Relaxed surfaces of MnMoGe16Si6O48 (P1)

Miller indices refer to the conventional cell with roughly a = 10.0 Å, b = 10.0 Å, c = 11.3 Å, alpha = 90.0°, beta = 90.0°, gamma = 120.0°. A slab's termination, or an adsorbate's site, needn't be the most stable one. Unless it was free, the lattice is the bulk crystal's, which may come from another functional.

A (100) slab (32 Ge, 2 Mn, 2 Mo, 96 O and 12 Si atoms, net moment 10 μB), relaxed in r2SCAN with the first 72 atoms held:
144
Lattice="9.9224 0 0 -0.1433 11.2629 0 0 0 31.7572" pbc="T T F"
Si 2.727 1.936 11.615
Si 2.731 7.58 11.626
Ge 7.652 7.576 11.624
O 6.658 0.533 11.991
O 1.836 6.311 12.114
O 1.861 0.679 12.161
O 6.63 6.262 12.155
O 8.906 2.685 12.697
O 3.663 2.545 12.784
O 3.659 8.148 12.825
O 8.683 8.213 12.876
Si 6.143 0.092 13.436
O 4.497 5.209 13.357
O 9.432 5.364 13.414
O 4.453 10.838 13.366
O 9.366 10.975 13.458
Si 6.014 5.739 13.552
Ge 1.191 5.838 13.643
Ge 1.252 0.152 13.692
Ge 3.605 3.828 13.947
Mo 8.603 3.79 13.989
Ge 3.582 9.465 13.975
Ge 8.474 9.564 13.969
O 6.871 4.471 14.148
O 6.828 10.092 14.081
O 1.978 4.4 14.251
O 1.944 9.999 14.267
O 6.253 1.378 14.466
O 6.103 6.978 14.59
O 1.278 7.185 14.737
O 1.418 1.509 14.806
O 4.214 3.206 15.45
O 4.157 8.866 15.505
O 9.023 8.997 15.527
O 9.251 3.291 15.646
Ge 5.255 1.845 15.819
Ge 5.146 7.499 15.938
Ge 0.154 7.682 15.98
Ge 0.407 1.964 16.149
O 4.318 0.444 16.274
O 4.142 6.145 16.402
O 9.131 6.267 16.389
O 9.329 0.592 16.489
O 6.322 2.429 17.075
O 6.289 7.982 17.162
O 1.117 8.227 17.31
O 1.293 2.605 17.488
O 6.912 5.161 17.688
O 1.965 10.719 17.711
O 6.944 10.744 17.695
O 1.915 5.166 17.838
Ge 8.538 5.733 17.94
Ge 3.647 11.176 17.862
Ge 8.697 0.047 18.021
Ge 3.588 5.614 17.967
Ge 6.103 3.71 18.243
Ge 6.119 9.318 18.274
Si 1.115 9.484 18.342
O 4.439 9.716 18.424
Si 1.083 3.913 18.482
O 4.44 4.179 18.511
O 9.451 4.374 18.533
O 9.526 10.007 18.636
O 4.059 1.191 18.981
O 8.657 7.077 19.047
O 8.696 1.429 19.074
O 3.819 6.946 19.074
O 1.745 8.931 19.726
O 6.764 3.174 19.754
O 6.776 8.84 19.805
O 1.626 3.451 19.916
Mn 2.743 1.978 19.968
Ge 0.849 6.615 7.186
Ge 5.664 7.074 7.383
O 8.314 1.059 7.761
O 9.172 5.978 7.792
O 4.196 6.125 7.836
O 5.055 0.66 8.003
O 1.249 7.891 8.384
Ge 6.737 0.849 8.508
O 2.512 10.492 8.541
O 0.913 2.019 8.656
O 5.827 8.192 8.771
O 1.969 4.838 8.923
Ge 9.594 0.765 9.011
O -0.044 10.322 9.086
O 6.935 10.575 9.25
Ge 3.965 0.072 9.292
O 6.871 5.033 9.26
Ge 3.569 5.529 9.338
Ge 8.552 5.557 9.346
Ge 1.399 9.344 9.307
O 6.608 2.354 9.451
Ge 1.03 3.492 9.627
Si 5.98 9.398 9.83
O 4.518 4.158 9.892
O 9.37 4.144 9.991
Si 6.09 3.825 10.063
O 4.562 10.07 10.23
O 3.57 1.411 10.328
O 8.689 6.969 10.37
O 3.637 6.86 10.468
O 9.041 1.133 10.59
O 1.849 8.801 10.942
O 1.763 3.16 11.163
O 6.611 8.867 11.205
Mn 7.644 2.009 11.343
O 6.554 3.526 11.572
Si 7.661 7.552 20.223
Si 7.737 1.973 20.267
Ge 2.882 7.759 20.285
O 1.791 0.589 20.669
O 6.699 6.327 20.67
O 7.093 0.672 20.987
O 1.947 6.447 20.976
O 4.003 8.581 21.303
O 8.675 7.935 21.385
O 8.619 2.732 21.523
O 3.475 2.667 21.823
O 9.547 5.501 21.869
O -0.005 10.297 21.893
O 4.484 5.361 21.991
Si 1.305 11.23 22.101
Si 1.074 6.105 22.271
Ge 6 6.256 22.297
Ge 8.499 4.346 22.57
Ge 9.014 9.033 22.643
Ge 6.734 11.181 22.587
O 5.057 10.888 22.732
Mo 3.488 4.09 22.827
Ge 3.955 9.491 22.82
O 2.458 10.441 22.879
O 6.926 4.847 22.953
O 0.84 1.173 23.112
O 1.837 4.937 23.123
O 1.038 7.574 23.052
Ge 9.193 1.848 23.172
O 5.936 7.663 23.206
O 7.558 9.775 23.181
O 7.695 1.119 23.626
O 9.238 3.441 23.879
O 9.799 7.976 23.858
O 4.005 8.43 24.182
O 4.155 3.659 24.298

A (100) slab (32 Ge, 2 Mn, 2 Mo, 96 O and 12 Si atoms, net moment 8 μB), relaxed in r2SCAN with the first 75 atoms held:
144
Lattice="9.9224 0 0 -0.1433 11.2629 0 0 0 31.9187" pbc="T T F"
Si 2.727 1.936 11.615
Si 2.731 7.58 11.626
Ge 7.652 7.576 11.624
O 6.658 0.533 11.991
O 1.836 6.311 12.114
O 1.861 0.679 12.161
O 6.63 6.262 12.155
O 8.906 2.685 12.697
O 3.663 2.545 12.784
O 3.659 8.148 12.825
O 8.683 8.213 12.876
Si 6.143 0.092 13.436
O 4.497 5.209 13.357
O 9.432 5.364 13.414
O 4.453 10.838 13.366
O 9.366 10.975 13.458
Si 6.014 5.739 13.552
Ge 1.191 5.838 13.643
Ge 1.252 0.152 13.692
Ge 3.605 3.828 13.947
Mo 8.603 3.79 13.989
Ge 3.582 9.465 13.975
Ge 8.474 9.564 13.969
O 6.871 4.471 14.148
O 6.828 10.092 14.081
O 1.978 4.4 14.251
O 1.944 9.999 14.267
O 6.253 1.378 14.466
O 6.103 6.978 14.59
O 1.278 7.185 14.737
O 1.418 1.509 14.806
O 4.214 3.206 15.45
O 4.157 8.866 15.505
O 9.023 8.997 15.527
O 9.251 3.291 15.646
Ge 5.255 1.845 15.819
Ge 5.146 7.499 15.938
Ge 0.154 7.682 15.98
Ge 0.407 1.964 16.149
O 4.318 0.444 16.274
O 4.142 6.145 16.402
O 9.131 6.267 16.389
O 9.329 0.592 16.489
O 6.322 2.429 17.075
O 6.289 7.982 17.162
O 1.117 8.227 17.31
O 1.293 2.605 17.488
O 6.912 5.161 17.688
O 1.965 10.719 17.711
O 6.944 10.744 17.695
O 1.915 5.166 17.838
Ge 8.538 5.733 17.94
Ge 3.647 11.176 17.862
Ge 8.697 0.047 18.021
Ge 3.588 5.614 17.967
Ge 6.103 3.71 18.243
Ge 6.119 9.318 18.274
Si 1.115 9.484 18.342
O 4.439 9.716 18.424
Si 1.083 3.913 18.482
O 4.44 4.179 18.511
O 9.451 4.374 18.533
O 9.526 10.007 18.636
O 4.059 1.191 18.981
O 8.657 7.077 19.047
O 8.696 1.429 19.074
O 3.819 6.946 19.074
O 1.745 8.931 19.726
O 6.764 3.174 19.754
O 6.776 8.84 19.805
O 1.626 3.451 19.916
Mn 2.743 1.978 19.968
Si 7.746 1.985 20.263
Ge 2.749 7.624 20.272
Si 7.75 7.629 20.274
O 7.97 0.604 7.62
O 2.874 6.01 7.681
O 4.686 0.367 7.937
O 9.465 5.753 7.927
Ge 1.179 6.286 8.203
Ge 6.326 0.824 8.261
O 1.116 2.591 8.339
O 1.193 8.009 8.308
O 6.042 8.293 8.66
O 6.292 2.47 8.798
O 2.004 10.675 8.914
O 6.837 5.038 9.09
Ge 8.497 11.221 9.178
Ge 3.419 5.624 9.343
Ge 8.484 5.464 9.4
O 9.368 9.756 9.419
Ge 3.584 11.215 9.394
Ge 1.134 9.279 9.482
O 6.704 10.834 9.528
O 4.425 4.262 9.591
Ge 0.837 3.427 9.726
Si 5.989 3.789 9.718
O 1.631 5.252 9.665
Si 5.888 9.282 9.818
O 9.162 4.061 10.218
O 4.407 9.922 10.216
O 9.001 1.163 10.349
O 3.643 1.384 10.39
O 8.688 6.905 10.382
O 3.68 6.961 10.435
O 1.711 8.726 11.04
O 1.704 3.119 11.222
O 6.401 3.368 11.219
O 6.611 8.905 11.247
Mn 7.615 1.962 11.303
O 1.84 0.638 20.825
O 6.789 6.452 20.841
O 7.032 0.671 20.903
O 1.748 6.365 20.955
O 8.888 8.066 21.295
O 8.737 2.683 21.352
O 3.825 8.394 21.433
O 3.571 2.814 21.748
O 9.398 5.411 22.123
O 9.786 10.501 22.117
O 4.539 5.522 22.232
Si 1.393 0.098 22.262
Si 0.936 6.048 22.322
Ge 6.256 5.922 22.404
O 4.99 10.967 22.52
Ge 6.702 11.257 22.504
Ge 8.579 3.918 22.566
O 6.898 4.336 22.735
Ge 8.983 9.087 22.661
Ge 3.877 9.602 22.714
Mo 3.499 4.14 22.86
O 7.341 9.649 23.018
O 2.35 10.393 22.968
O 1.835 4.942 23.137
O 0.972 7.524 23.121
O 0.931 1.295 23.285
O 7.662 1.089 23.598
O 6.596 6.997 23.695
O 9.729 8 23.88
O 9.206 3.318 24.072
O 4.429 8.744 24.116
Ge 9.326 1.548 24.191
O 4.068 3.589 24.335
Ge 6.062 8.364 24.768

A (101) slab (32 Ge, 2 Mn, 2 Mo, 96 O and 12 Si atoms, net moment 8 μB), relaxed in r2SCAN with the first 65 atoms held:
144
Lattice="9.9224 0 0 4.7597 14.1615 0 0 0 28.9386" pbc="T T F"
O 6.181 3.752 11.654
O 9.045 1.911 12.337
O 11.418 9.08 12.296
Ge 5.843 13.02 12.308
O 4.112 2.016 12.402
Ge 8.485 6.023 12.442
Ge 3.454 6.104 12.498
O 6.62 9.092 12.519
Mn 12.406 10.596 12.617
Si 10.745 13.035 12.621
O 1.892 0.347 12.755
Ge 10.049 3.266 12.797
O 9.356 7.482 12.799
O 14.102 13.228 12.806
O 6.818 0.259 12.877
Ge 5.057 3.386 12.942
O 11.731 6.454 12.91
Si 7.487 10.421 12.854
O 9.191 13.369 12.943
O 6.847 6.267 13
O 4.347 7.534 12.956
Si 10.902 7.848 13.17
O 6.505 11.674 13.177
Ge 8.491 0.535 13.252
Ge 3.519 0.645 13.303
O 9.06 4.614 13.288
O 4.003 4.704 13.385
Ge 6.011 7.739 13.409
O 11.288 11.794 13.475
O 1.269 2.902 14.061
O 8.423 10.188 14.152
O 3.743 10.353 14.168
O 6.02 3.006 14.328
O 11.013 8.237 14.77
O 8.722 0.914 14.942
O 3.637 1.034 15.001
O 6.178 8.134 15.12
O 9.078 6.394 15.633
Ge 11.022 3.281 15.757
Si 6.018 3.371 15.912
O 4.166 6.379 15.893
Mo 13.363 10.439 15.866
Ge 8.365 10.495 15.856
O 11.39 13.516 15.923
O 6.596 13.58 15.921
O 9.342 3.504 16.119
Ge 10.015 7.781 16.128
O 6.868 4.734 16.167
O 1.924 4.763 16.169
O 9.257 11.948 16.232
Si 2.731 0.722 16.31
Ge 7.652 0.719 16.305
O 6.738 10.762 16.446
O 11.63 10.881 16.407
O 4.269 12.036 16.372
O 4.507 3.605 16.464
Ge 5.166 7.674 16.462
Ge 8.55 5.003 16.565
O 1.757 1.968 16.678
O 6.648 2.088 16.671
O 8.973 9.084 16.666
Si 10.774 12.249 16.71
Ge 3.535 5.013 16.773
Ge 5.95 12.271 16.843
O 4.088 9.032 16.874
O 3.041 1.107 7.411
O 10.738 8.406 7.413
O 4.112 6.208 8.155
O 7.278 7.199 8.424
O 5.252 0.091 8.632
O 3.987 11.703 8.732
Mo 3.723 1.234 8.929
O 4.476 8.863 8.878
O 1.856 4.509 9.018
Si 10.976 8.52 9.04
O 9.176 11.479 9.027
O 4.683 2.821 9.116
O 6.734 4.706 9.084
Ge 6.078 8.291 9.21
O 11.86 9.878 9.171
Ge 2.905 5.944 9.294
Ge 5.026 12.998 9.271
O 9.718 2.869 9.424
O 6.91 9.822 9.428
Ge 3.596 10.208 9.586
Si 7.185 6.145 9.695
O 11.653 7.212 9.689
O 2.209 1.959 9.839
O 9.556 8.74 9.816
Ge 9.624 12.97 9.79
O 7.086 1.915 9.895
Si 1.325 3.314 9.91
Ge 6.101 3.38 9.957
Ge 8.537 10.132 9.952
O 9.081 0.024 10.101
Ge 8.741 1.678 10.151
O 8.206 13.958 10.221
O 6.093 7.077 10.528
O 8.436 5.795 10.698
O 5.943 12.455 10.665
O 3.61 5.52 10.876
O 10.843 12.701 11.014
O 3.745 10.468 11.299
O 11.042 3.716 11.47
O 8.465 10.723 11.598
O 11.15 7.432 17.407
O 3.748 0.498 17.56
O 8.73 0.496 17.648
O 6.187 7.518 17.843
O 8.571 5.4 18.269
O 10.785 12.456 18.338
O 11.077 3.914 18.498
O 3.418 5.297 18.512
O 8.389 10.959 18.521
O 6.044 12.79 18.474
O 6.497 3.619 18.564
Ge 10.911 7.71 19.111
O 4.147 10.955 19.096
Ge 3.659 0.834 19.277
Ge 3.672 9.384 19.317
Ge 8.578 0.734 19.397
Si 2.102 4.91 19.419
Ge 9.459 12.067 19.431
Si 6.153 7.711 19.476
O 11.911 9.116 19.479
Mn 7.357 4.821 19.572
O 9.307 8.145 19.559
O 1.999 1.148 19.702
O 6.911 1.151 19.727
Ge 8.499 9.679 19.741
O 4.579 2.208 19.806
Si 6.164 2.595 19.818
Ge 1.144 2.655 19.767
O 4.552 8.004 19.823
O 9.407 2.213 19.964
O 11.394 6.299 19.974
O 6.876 9.092 19.979
Ge 5.316 12.281 20.099
O 8.877 13.539 20.127
O 6.691 6.411 20.199
O 13.864 13.504 20.23
O 2.127 3.856 20.694
O 9.507 10.806 20.718
O 6.744 3.649 20.91

A (1-10) slab (32 Ge, 2 Mn, 2 Mo, 96 O and 12 Si atoms, net moment 10.7 μB), relaxed in r2SCAN with the first 75 atoms held:
144
Lattice="9.9995 0 0 -0.017 11.2638 0 0 0 31.8417" pbc="T T F"
Si 7.147 0.151 11.613
Ge 2.395 0.082 11.706
Ge 2.274 5.768 11.74
Si 7.211 5.799 11.721
O 8.1 1.436 12.02
O 3.312 1.465 12.22
O 8.159 7.038 12.151
O 3.297 7.113 12.179
O 6.278 5.287 12.94
O 1.285 10.798 12.941
O 6.291 10.917 12.921
O 1.236 5.216 13.027
O 0.396 2.491 13.259
O 0.482 8.044 13.271
O 5.351 2.632 13.403
O 5.411 8.235 13.366
Ge 8.771 1.918 13.558
Si 3.867 2.033 13.632
Ge 8.847 7.572 13.65
Si 3.906 7.677 13.573
Ge 1.303 3.775 14.021
Ge 6.333 3.918 14.023
Ge 1.365 9.383 13.961
Ge 6.374 9.555 13.995
O 2.939 3.234 14.213
O 3.017 8.899 14.166
O 7.936 3.29 14.258
O 7.983 8.951 14.272
O 8.688 0.529 14.612
O 3.873 6.42 14.606
O 3.898 0.788 14.67
O 8.738 6.231 14.766
O 0.654 9.801 15.484
O 0.702 4.264 15.589
O 5.783 4.509 15.577
O 5.807 10.108 15.552
Ge 9.794 0.006 15.871
Ge 4.869 5.956 15.937
Ge 4.914 0.27 15.971
Ge 9.811 5.709 16.037
O 0.903 1.282 16.187
O 5.967 1.626 16.371
O 0.89 7.039 16.378
O 5.866 7.304 16.395
O 3.824 5.501 17.281
O 8.799 10.833 17.256
O 3.857 11.114 17.298
O 2.927 2.828 17.405
O 8.858 5.281 17.423
O 2.997 8.359 17.627
Mn 1.1 2.086 17.812
O 8.23 2.727 17.813
O 8.015 8.351 17.814
Ge 6.623 2.095 17.915
Ge 1.394 7.732 17.897
Ge 6.379 7.815 17.986
Mo 3.898 3.938 18.303
Si 8.912 9.609 18.32
Ge 3.844 9.713 18.342
Si 8.99 4.039 18.48
O 0.424 9.05 18.476
O 5.654 3.434 18.58
O 0.501 3.573 18.736
O 5.464 9.142 18.655
O 1.178 0.703 19.018
O 6.409 0.735 18.966
O 6.251 6.413 19.024
O 1.334 6.431 19.062
O 8.256 4.518 19.845
O 8.411 10.15 19.77
O 3.117 10.262 19.816
O 3.169 4.64 19.874
Si 2.166 0.269 20.194
Ge 7.414 0.2 20.287
Ge 7.292 5.887 20.321
Ge 3.343 0.299 7.372
O 1.641 0.75 7.508
O 4.599 1.493 7.536
O 2.099 7.052 7.78
O 5.332 7.257 8.039
O 8.851 5.197 8.45
Ge 3.738 6.653 8.411
O 7.072 3.11 8.609
O 9.343 0.117 8.743
O 3.651 4.975 8.716
O 3.651 10.395 8.719
O 7.907 8.597 8.829
Ge 0.905 1.314 9.018
Mn 5.609 1.693 9.062
O 2.212 2.685 9.218
Ge 1.421 7.616 9.344
O 9.716 2.627 9.365
Mo 8.419 3.864 9.392
Ge 6.444 7.817 9.368
O 0.476 8.989 9.633
Ge 8.927 9.923 9.573
Si 3.352 3.668 9.729
O 3.236 7.971 9.72
O 4.757 2.94 9.989
Si 4.003 9.468 9.962
O 5.538 9.067 10.167
O 1.306 0.385 10.434
O 6.258 0.57 10.364
O 6.409 6.404 10.415
O 1.172 6.312 10.462
O 8.028 4.502 11.129
O 8.166 10.189 11.143
O 3.096 4.369 11.192
O 3.449 10.021 11.357
Si 2.208 5.968 20.384
O 3.142 1.53 20.598
O 8.325 7.225 20.628
O 8.304 1.647 20.668
O 3.126 7.192 20.912
O 6.205 11.088 21.438
O 1.326 5.239 21.505
O 6.196 5.418 21.563
O 0.415 8.374 21.628
O 1.366 11.045 21.555
O 5.319 2.735 21.822
O 0.257 2.683 22.012
Si 8.935 7.823 22.003
Ge 3.838 1.883 22.186
Si 8.74 2.171 22.151
O 8.024 9.126 22.378
O 5.041 8.807 22.473
Ge 6.199 4.025 22.625
Ge 3.648 7.719 22.575
Ge 1.122 9.651 22.598
O 7.844 3.402 22.738
Ge 1.309 3.91 22.67
Ge 5.449 10.454 22.872
O 2.799 3.036 22.999
O 4.169 0.393 23.1
O 8.585 0.881 23.111
O 8.974 6.682 23.134
O 2.523 8.909 23.284
O 3.825 6.241 23.424
Ge 8.329 10.461 23.48
O 0 10.047 23.935
O 0.626 4.582 24.107
O 5.678 4.572 24.2
O 6.687 10.52 24.166
Ge 9.279 5.669 24.603

A (-111) slab (32 Ge, 2 Mn, 2 Mo, 96 O and 12 Si atoms, net moment 10 μB), relaxed in r2SCAN with the first 64 atoms held:
144
Lattice="9.9995 0 0 5.0018 14.2546 0 0 0 27.6049" pbc="T T F"
O 5.866 12.638 11.645
O 10.931 13.024 11.585
O 2.889 0.351 11.687
Mo 3.86 1.778 11.736
O 3.14 5.81 11.738
O 8.277 5.887 11.716
Ge 11.354 8.93 11.696
Si 8.952 1.965 11.817
Ge 6.346 8.773 11.772
O 5.463 7.288 12.027
O 10.392 7.498 11.987
O 8.192 0.516 12.074
Si 2.192 4.562 12.14
Ge 9.878 11.7 12.082
Ge 7.254 4.55 12.175
O 7.998 8.51 12.227
Ge 4.758 11.429 12.161
O 5.616 1.543 12.261
O 10.463 1.747 12.302
O 12.964 8.615 12.28
Mn 1.062 0.004 12.458
Ge 6.585 0.073 12.536
Si 8.886 7.177 12.489
O 8.218 3.17 12.618
O 3.131 3.284 12.568
Ge 3.829 7.139 12.613
O 10.788 10.309 12.606
O 5.635 10.024 12.737
O 11.259 4.887 13.423
O 8.838 12.163 13.394
O 6.217 4.883 13.534
O 13.78 11.914 13.53
O 8.853 6.794 14.071
O 11.373 13.874 14.194
O 3.719 6.74 14.312
O 6.142 13.88 14.255
O 3.081 1.259 15.006
O 10.846 8.578 14.967
O 8.293 1.402 15.149
Ge 11.314 4.446 15.111
O 5.871 8.356 15.112
Si 13.893 11.577 15.117
Ge 8.825 11.673 15.071
Ge 6.284 4.331 15.196
O 7.978 10.162 15.316
O 5.377 2.847 15.361
O 10.332 3.046 15.39
Ge 9.85 7.225 15.413
O 12.996 10.268 15.47
Si 7.13 14.242 15.455
Ge 4.792 7.088 15.641
O 5.404 11.225 15.578
Ge 12.378 14.242 15.57
O 7.92 4.014 15.675
O 2.918 4.086 15.677
O 10.445 11.406 15.665
Ge 3.753 2.569 15.944
Si 8.847 2.706 15.934
Ge 6.375 9.824 15.909
Ge 11.36 9.944 15.929
O 13.391 12.881 15.949
O 8.098 12.999 15.918
O 10.763 5.853 15.996
O 5.683 5.665 16.153
O 6.227 8.411 7.396
O 5.334 0.393 7.575
O 8.402 1.139 7.701
O 12.517 7.502 7.774
O 5.951 3.17 8.197
O 10.682 2.956 8.349
O 13.303 9.964 8.35
O 5.269 5.903 8.442
O 8.199 10.426 8.381
O 12.831 12.755 8.415
Ge 3.61 6.371 8.641
Ge 7.113 9.037 8.622
Ge 11.284 13.498 8.583
O 2.845 4.799 8.719
Ge 5.456 1.644 8.824
Ge 9.486 1.672 8.822
O 7.847 5.103 8.767
O 5.362 11.839 8.826
O 10.247 12.099 8.757
O 10.31 5.867 9.034
Si 12.673 8.628 8.985
Ge 6.197 4.614 9.112
Si 8.801 6.302 9.109
Ge 13.688 11.441 9.135
Ge 11.233 4.338 9.192
Si 8.783 11.631 9.243
O 8.396 7.785 9.292
O 7.823 12.972 9.283
O 0.563 0.432 9.727
Ge 6.161 13.089 9.702
O 6.384 0.528 9.844
O 4.078 2.111 9.919
O 3.67 7.657 9.881
O 11.424 9.09 9.945
O 6.292 9.429 10.175
O 8.798 2.432 10.278
O 6.132 4.302 10.841
O 8.878 11.15 10.799
O 11.246 4.139 10.92
O 13.553 11.26 10.893
O 1.288 0.525 16.757
O 8.917 7.599 16.846
O 6.223 0.196 16.898
O 4.013 7.551 17.085
O 8.884 2.277 17.479
O 11.313 9.324 17.567
O 3.523 2.51 17.724
O 6.417 9.63 17.676
O 8.546 11.164 17.743
O 5.997 3.621 18.217
O 13.512 10.842 18.306
Ge 1.154 0.14 18.44
O 3.017 5.639 18.504
Si 13.806 12.345 18.485
O 5.303 12.838 18.466
Si 4.102 6.918 18.613
Ge 11.179 14 18.595
O 10.956 3.847 18.686
Mo 9.281 7.536 18.677
Si 7.574 10.198 18.658
Ge 2.641 4.027 18.86
O 12.828 13.506 18.94
Ge 4.925 2.572 18.98
Ge 9.528 2.795 19.03
Ge 8.514 12.433 18.994
O 7.787 14.023 18.968
Ge 12.335 9.52 19.086
O 8.431 6.153 19.248
O 5.495 6.363 19.158
O 10.218 12.698 19.189
Mn 6.885 4.973 19.256
O 10.818 7.344 19.322
O 3.453 8.173 19.415
O 8.366 8.974 19.378
O 5.612 1.092 19.546
O 10.39 1.284 19.493
O 8.309 3.558 19.914
O 7.384 11.334 19.854
O 3.7 3.284 20.066
O 11.556 10.261 20.33
